Relaxed structures from a DFT study of SF6 adsorbed on Ir(111), with a quarter layer of O in fcc hollows (2×2)

They can include metastable forms and reference structures, such as a clean host or a free molecule. Learned potentials proposed many of the starting structures, and made any amorphous part.

A slab (F6Ir64O4S), relaxed in r2SCAN+rVV10 with the first 32 atoms held:
75
Lattice="10.8437 0 0 -5.4218 9.3909 0 0 0 29" pbc="T T F"
Ir 0 1.565 5
Ir 2.711 1.565 5
Ir 5.422 1.565 5
Ir 8.133 1.565 5
Ir -1.355 3.913 5
Ir 1.355 3.913 5
Ir 4.066 3.913 5
Ir 6.777 3.913 5
Ir -2.711 6.261 5
Ir 0 6.261 5
Ir 2.711 6.261 5
Ir 5.422 6.261 5
Ir -4.066 8.608 5
Ir -1.355 8.608 5
Ir 1.355 8.608 5
Ir 4.066 8.608 5
Ir 1.355 0.783 7.213
Ir 4.066 0.783 7.213
Ir 6.777 0.783 7.213
Ir 9.488 0.783 7.213
Ir 0 3.13 7.213
Ir 2.711 3.13 7.213
Ir 5.422 3.13 7.213
Ir 8.133 3.13 7.213
Ir -1.355 5.478 7.213
Ir 1.355 5.478 7.213
Ir 4.066 5.478 7.213
Ir 6.777 5.478 7.213
Ir -2.711 7.826 7.213
Ir 0 7.826 7.213
Ir 2.711 7.826 7.213
Ir 5.422 7.826 7.213
Ir -1.351 2.349 9.383
Ir 1.359 2.345 9.398
Ir 4.07 2.349 9.383
Ir 6.781 2.346 9.396
Ir -2.703 4.691 9.38
Ir 0.001 4.691 9.383
Ir 2.719 4.69 9.38
Ir 5.423 4.691 9.384
Ir -4.062 7.044 9.384
Ir -1.352 7.041 9.397
Ir 1.36 7.045 9.384
Ir 4.07 7.041 9.397
Ir -5.413 9.386 9.38
Ir -2.71 9.387 9.383
Ir 0.007 9.387 9.379
Ir 2.713 9.387 9.383
Ir 0.058 1.598 11.634
Ir 2.649 1.6 11.636
Ir 5.481 1.601 11.63
Ir 8.07 1.603 11.632
Ir 1.356 3.841 11.633
Ir 6.777 3.844 11.633
Ir -1.354 3.912 11.561
Ir 4.068 3.912 11.561
Ir -2.65 6.295 11.633
Ir -0.064 6.296 11.633
Ir 2.772 6.294 11.631
Ir 5.358 6.297 11.636
Ir -1.355 8.539 11.632
Ir 4.067 8.539 11.632
Ir -4.065 8.607 11.561
Ir 1.357 8.608 11.558
O 4.07 0.781 12.83
O 9.482 0.78 12.83
O 1.355 5.477 12.826
O 6.777 5.479 12.827
F 1.39 9.264 14.517
F 2.509 7.382 14.931
F 0.282 7.381 14.956
S 1.404 8.204 15.695
F 0.3 9.032 16.447
F 2.524 9.033 16.421
F 1.418 7.149 16.859

A slab (F6Ir64O4S), relaxed in r2SCAN+rVV10 with the first 32 atoms held:
75
Lattice="10.8437 0 0 -5.4218 9.3909 0 0 0 29" pbc="T T F"
Ir 0 1.565 5
Ir 2.711 1.565 5
Ir 5.422 1.565 5
Ir 8.133 1.565 5
Ir -1.355 3.913 5
Ir 1.355 3.913 5
Ir 4.066 3.913 5
Ir 6.777 3.913 5
Ir -2.711 6.261 5
Ir 0 6.261 5
Ir 2.711 6.261 5
Ir 5.422 6.261 5
Ir -4.066 8.608 5
Ir -1.355 8.608 5
Ir 1.355 8.608 5
Ir 4.066 8.608 5
Ir 1.355 0.783 7.213
Ir 4.066 0.783 7.213
Ir 6.777 0.783 7.213
Ir 9.488 0.783 7.213
Ir 0 3.13 7.213
Ir 2.711 3.13 7.213
Ir 5.422 3.13 7.213
Ir 8.133 3.13 7.213
Ir -1.355 5.478 7.213
Ir 1.355 5.478 7.213
Ir 4.066 5.478 7.213
Ir 6.777 5.478 7.213
Ir -2.711 7.826 7.213
Ir 0 7.826 7.213
Ir 2.711 7.826 7.213
Ir 5.422 7.826 7.213
Ir -1.35 2.349 9.383
Ir 1.36 2.346 9.398
Ir 4.071 2.349 9.384
Ir 6.781 2.346 9.396
Ir -2.703 4.691 9.38
Ir 0.001 4.69 9.383
Ir 2.719 4.691 9.38
Ir 5.423 4.691 9.384
Ir -4.062 7.044 9.384
Ir -1.352 7.041 9.396
Ir 1.359 7.043 9.383
Ir 4.07 7.041 9.397
Ir -5.413 9.387 9.38
Ir -2.71 9.387 9.383
Ir 0.007 9.386 9.379
Ir 2.711 9.386 9.384
Ir 0.062 1.601 11.634
Ir 2.65 1.601 11.636
Ir 5.482 1.6 11.631
Ir 8.07 1.602 11.633
Ir 1.357 3.846 11.634
Ir 6.778 3.842 11.633
Ir -1.353 3.912 11.561
Ir 4.068 3.912 11.561
Ir -2.65 6.296 11.633
Ir -0.064 6.295 11.632
Ir 2.771 6.295 11.633
Ir 5.358 6.298 11.636
Ir -1.357 8.539 11.63
Ir 4.067 8.539 11.632
Ir -4.064 8.608 11.561
Ir 1.356 8.607 11.559
O 4.071 0.78 12.83
O 9.488 0.784 12.826
O 1.354 5.483 12.83
O 6.778 5.478 12.826
F 0.695 8.252 14.529
F 7.018 0.867 14.894
F 2.863 8.43 15.011
S 1.532 8.908 15.705
F 0.196 9.382 16.383
F 1.461 7.556 16.502
F 7.785 0.169 16.866

A slab (F6Ir64O4S), relaxed in r2SCAN+rVV10 with the first 32 atoms held:
75
Lattice="10.8437 0 0 -5.4218 9.3909 0 0 0 29" pbc="T T F"
Ir 0 1.565 5
Ir 2.711 1.565 5
Ir 5.422 1.565 5
Ir 8.133 1.565 5
Ir -1.355 3.913 5
Ir 1.355 3.913 5
Ir 4.066 3.913 5
Ir 6.777 3.913 5
Ir -2.711 6.261 5
Ir 0 6.261 5
Ir 2.711 6.261 5
Ir 5.422 6.261 5
Ir -4.066 8.608 5
Ir -1.355 8.608 5
Ir 1.355 8.608 5
Ir 4.066 8.608 5
Ir 1.355 0.783 7.213
Ir 4.066 0.783 7.213
Ir 6.777 0.783 7.213
Ir 9.488 0.783 7.213
Ir 0 3.13 7.213
Ir 2.711 3.13 7.213
Ir 5.422 3.13 7.213
Ir 8.133 3.13 7.213
Ir -1.355 5.478 7.213
Ir 1.355 5.478 7.213
Ir 4.066 5.478 7.213
Ir 6.777 5.478 7.213
Ir -2.711 7.826 7.213
Ir 0 7.826 7.213
Ir 2.711 7.826 7.213
Ir 5.422 7.826 7.213
Ir -1.351 2.348 9.384
Ir 1.359 2.346 9.397
Ir 4.071 2.349 9.384
Ir 6.781 2.346 9.397
Ir -2.703 4.691 9.38
Ir 0.001 4.691 9.383
Ir 2.719 4.691 9.379
Ir 5.422 4.691 9.383
Ir -4.063 7.045 9.383
Ir -1.352 7.041 9.396
Ir 1.36 7.045 9.383
Ir 4.069 7.041 9.398
Ir -5.414 9.386 9.38
Ir -2.71 9.387 9.384
Ir 0.008 9.386 9.38
Ir 2.711 9.386 9.383
Ir 0.061 1.599 11.631
Ir 2.647 1.602 11.635
Ir 5.481 1.6 11.634
Ir 8.068 1.602 11.635
Ir 1.357 3.844 11.63
Ir 6.776 3.843 11.633
Ir -1.355 3.912 11.56
Ir 4.067 3.913 11.561
Ir -2.652 6.296 11.63
Ir -0.063 6.297 11.632
Ir 2.768 6.294 11.634
Ir 5.355 6.298 11.635
Ir -1.356 8.538 11.633
Ir 4.065 8.54 11.634
Ir -4.066 8.607 11.56
Ir 1.356 8.607 11.561
O 4.065 0.781 12.828
O 9.487 0.787 12.828
O 1.349 5.476 12.832
O 6.775 5.48 12.825
F -0.948 3.598 14.494
F -1.725 5.653 14.888
F 7.792 3.888 15.171
S -1.644 4.321 15.725
F -0.229 4.748 16.262
F -1.556 2.986 16.548
F -2.332 5.036 16.94

A slab (F6Ir64O4S), relaxed in r2SCAN+rVV10 with the first 32 atoms held:
75
Lattice="10.8437 0 0 -5.4218 9.3909 0 0 0 29" pbc="T T F"
Ir 0 1.565 5
Ir 2.711 1.565 5
Ir 5.422 1.565 5
Ir 8.133 1.565 5
Ir -1.355 3.913 5
Ir 1.355 3.913 5
Ir 4.066 3.913 5
Ir 6.777 3.913 5
Ir -2.711 6.261 5
Ir 0 6.261 5
Ir 2.711 6.261 5
Ir 5.422 6.261 5
Ir -4.066 8.608 5
Ir -1.355 8.608 5
Ir 1.355 8.608 5
Ir 4.066 8.608 5
Ir 1.355 0.783 7.213
Ir 4.066 0.783 7.213
Ir 6.777 0.783 7.213
Ir 9.488 0.783 7.213
Ir 0 3.13 7.213
Ir 2.711 3.13 7.213
Ir 5.422 3.13 7.213
Ir 8.133 3.13 7.213
Ir -1.355 5.478 7.213
Ir 1.355 5.478 7.213
Ir 4.066 5.478 7.213
Ir 6.777 5.478 7.213
Ir -2.711 7.826 7.213
Ir 0 7.826 7.213
Ir 2.711 7.826 7.213
Ir 5.422 7.826 7.213
Ir -1.351 2.348 9.383
Ir 1.36 2.346 9.397
Ir 4.071 2.349 9.384
Ir 6.781 2.345 9.396
Ir -2.702 4.69 9.381
Ir 0.002 4.691 9.383
Ir 2.72 4.691 9.379
Ir 5.422 4.692 9.383
Ir -4.062 7.044 9.383
Ir -1.352 7.041 9.398
Ir 1.36 7.045 9.383
Ir 4.07 7.041 9.398
Ir -5.413 9.386 9.38
Ir -2.709 9.386 9.384
Ir 0.008 9.386 9.38
Ir 2.712 9.386 9.383
Ir 0.062 1.599 11.63
Ir 2.649 1.601 11.635
Ir 5.483 1.6 11.633
Ir 8.071 1.6 11.631
Ir 1.358 3.843 11.631
Ir 6.777 3.842 11.631
Ir -1.354 3.912 11.559
Ir 4.068 3.912 11.56
Ir -2.65 6.296 11.634
Ir -0.063 6.297 11.636
Ir 2.769 6.295 11.634
Ir 5.357 6.298 11.635
Ir -1.355 8.538 11.634
Ir 4.066 8.541 11.634
Ir -4.065 8.607 11.561
Ir 1.357 8.608 11.562
O 4.067 0.783 12.827
O 9.489 0.789 12.83
O 1.353 5.475 12.83
O 6.775 5.478 12.825
F -0.802 3.579 14.49
F 7.96 2.862 14.865
F -2.358 4.993 15.227
S -1.797 3.611 15.726
F -1.228 2.227 16.208
F -0.706 4.358 16.576
F 8.062 3.643 16.949

A slab (F6Ir64O4S), relaxed in rev-vdW-DF2 with the first 32 atoms held:
75
Lattice="10.9141 0 0 -5.4571 9.4519 0 0 0 29.1885" pbc="T T F"
Ir 0 1.575 5.033
Ir 2.729 1.575 5.033
Ir 5.457 1.575 5.033
Ir 8.186 1.575 5.033
Ir -1.364 3.938 5.033
Ir 1.364 3.938 5.033
Ir 4.092 3.938 5.033
Ir 6.821 3.938 5.033
Ir -2.729 6.302 5.033
Ir 0 6.302 5.033
Ir 2.729 6.302 5.033
Ir 5.457 6.302 5.033
Ir -4.092 8.664 5.033
Ir -1.364 8.664 5.033
Ir 1.364 8.664 5.033
Ir 4.092 8.664 5.033
Ir 1.364 0.788 7.26
Ir 4.092 0.788 7.26
Ir 6.821 0.788 7.26
Ir 9.55 0.788 7.26
Ir 0 3.15 7.26
Ir 2.729 3.15 7.26
Ir 5.457 3.15 7.26
Ir 8.186 3.15 7.26
Ir -1.364 5.514 7.26
Ir 1.364 5.514 7.26
Ir 4.092 5.514 7.26
Ir 6.821 5.514 7.26
Ir -2.729 7.877 7.26
Ir 0 7.877 7.26
Ir 2.729 7.877 7.26
Ir 5.457 7.877 7.26
Ir -1.361 2.364 9.445
Ir 4.096 2.364 9.445
Ir -2.722 4.722 9.442
Ir 0.001 4.722 9.445
Ir 2.735 4.722 9.441
Ir 5.458 4.723 9.445
Ir -4.089 7.09 9.445
Ir 1.368 7.09 9.445
Ir -5.45 9.448 9.442
Ir -2.728 9.449 9.445
Ir 0.006 9.449 9.441
Ir 2.73 9.449 9.444
Ir 1.367 2.361 9.465
Ir 6.824 2.362 9.464
Ir -1.361 7.087 9.464
Ir 4.096 7.087 9.463
Ir -1.363 3.938 11.635
Ir 4.094 3.938 11.635
Ir -4.092 8.664 11.635
Ir 1.365 8.664 11.632
Ir 0.054 1.606 11.707
Ir 2.671 1.608 11.709
Ir 5.511 1.608 11.704
Ir 8.128 1.61 11.707
Ir 1.364 3.874 11.706
Ir 6.821 3.875 11.706
Ir -2.673 6.334 11.706
Ir -0.059 6.335 11.707
Ir 2.783 6.333 11.704
Ir 5.398 6.335 11.709
Ir -1.364 8.601 11.705
Ir 4.092 8.601 11.705
O 4.095 0.786 12.924
O 9.546 0.786 12.924
O 1.364 5.514 12.921
O 6.821 5.514 12.922
F 6.829 0.004 14.789
F 0.264 7.538 15.207
F 2.516 7.547 15.151
S 1.406 8.36 15.955
F 0.296 9.178 16.75
F 2.547 9.187 16.694
F 1.438 7.269 17.111

A slab (F6Ir64O4S), relaxed in vdW-DF2 with the first 32 atoms held:
75
Lattice="11.2731 0 0 -5.6365 9.7628 0 0 0 30.1484" pbc="T T F"
Ir 0 1.627 5.198
Ir 2.818 1.627 5.198
Ir 5.637 1.627 5.198
Ir 8.455 1.627 5.198
Ir -1.409 4.068 5.198
Ir 1.409 4.068 5.198
Ir 4.227 4.068 5.198
Ir 7.045 4.068 5.198
Ir -2.818 6.509 5.198
Ir 0 6.509 5.198
Ir 2.818 6.509 5.198
Ir 5.637 6.509 5.198
Ir -4.227 8.949 5.198
Ir -1.409 8.949 5.198
Ir 1.409 8.949 5.198
Ir 4.227 8.949 5.198
Ir 1.409 0.814 7.499
Ir 4.227 0.814 7.499
Ir 7.045 0.814 7.499
Ir 9.864 0.814 7.499
Ir 0 3.254 7.499
Ir 2.818 3.254 7.499
Ir 5.637 3.254 7.499
Ir 8.455 3.254 7.499
Ir -1.409 5.695 7.499
Ir 1.409 5.695 7.499
Ir 4.227 5.695 7.499
Ir 7.045 5.695 7.499
Ir -2.818 8.136 7.499
Ir 0 8.136 7.499
Ir 2.818 8.136 7.499
Ir 5.637 8.136 7.499
Ir -1.407 2.442 9.746
Ir 4.229 2.442 9.746
Ir -2.811 4.877 9.741
Ir 0.001 4.879 9.746
Ir 2.826 4.877 9.741
Ir 5.637 4.879 9.746
Ir -4.225 7.322 9.746
Ir 1.411 7.323 9.746
Ir -5.629 9.758 9.741
Ir -2.818 9.761 9.746
Ir 0.007 9.759 9.74
Ir 2.819 9.761 9.745
Ir 1.409 2.441 9.77
Ir 7.046 2.441 9.769
Ir -1.409 7.322 9.769
Ir 4.228 7.322 9.769
Ir -1.407 4.066 12.005
Ir 4.229 4.066 12.005
Ir -4.225 8.948 12.005
Ir 1.411 8.949 11.999
Ir 0.093 1.68 12.113
Ir 2.716 1.685 12.114
Ir 5.73 1.683 12.11
Ir 8.353 1.688 12.112
Ir 1.408 3.957 12.112
Ir 7.045 3.96 12.111
Ir -2.725 6.563 12.112
Ir -0.104 6.567 12.111
Ir 2.913 6.563 12.109
Ir 5.534 6.568 12.114
Ir -1.41 8.84 12.11
Ir 4.228 8.84 12.11
O 4.228 0.813 13.243
O 9.858 0.813 13.243
O 1.407 5.696 13.238
O 7.043 5.697 13.242
F 1.419 9.521 15.129
F 0.286 7.58 15.618
F 2.584 7.59 15.582
S 1.443 8.446 16.363
F 0.303 9.308 17.13
F 2.599 9.318 17.094
F 1.466 7.378 17.58
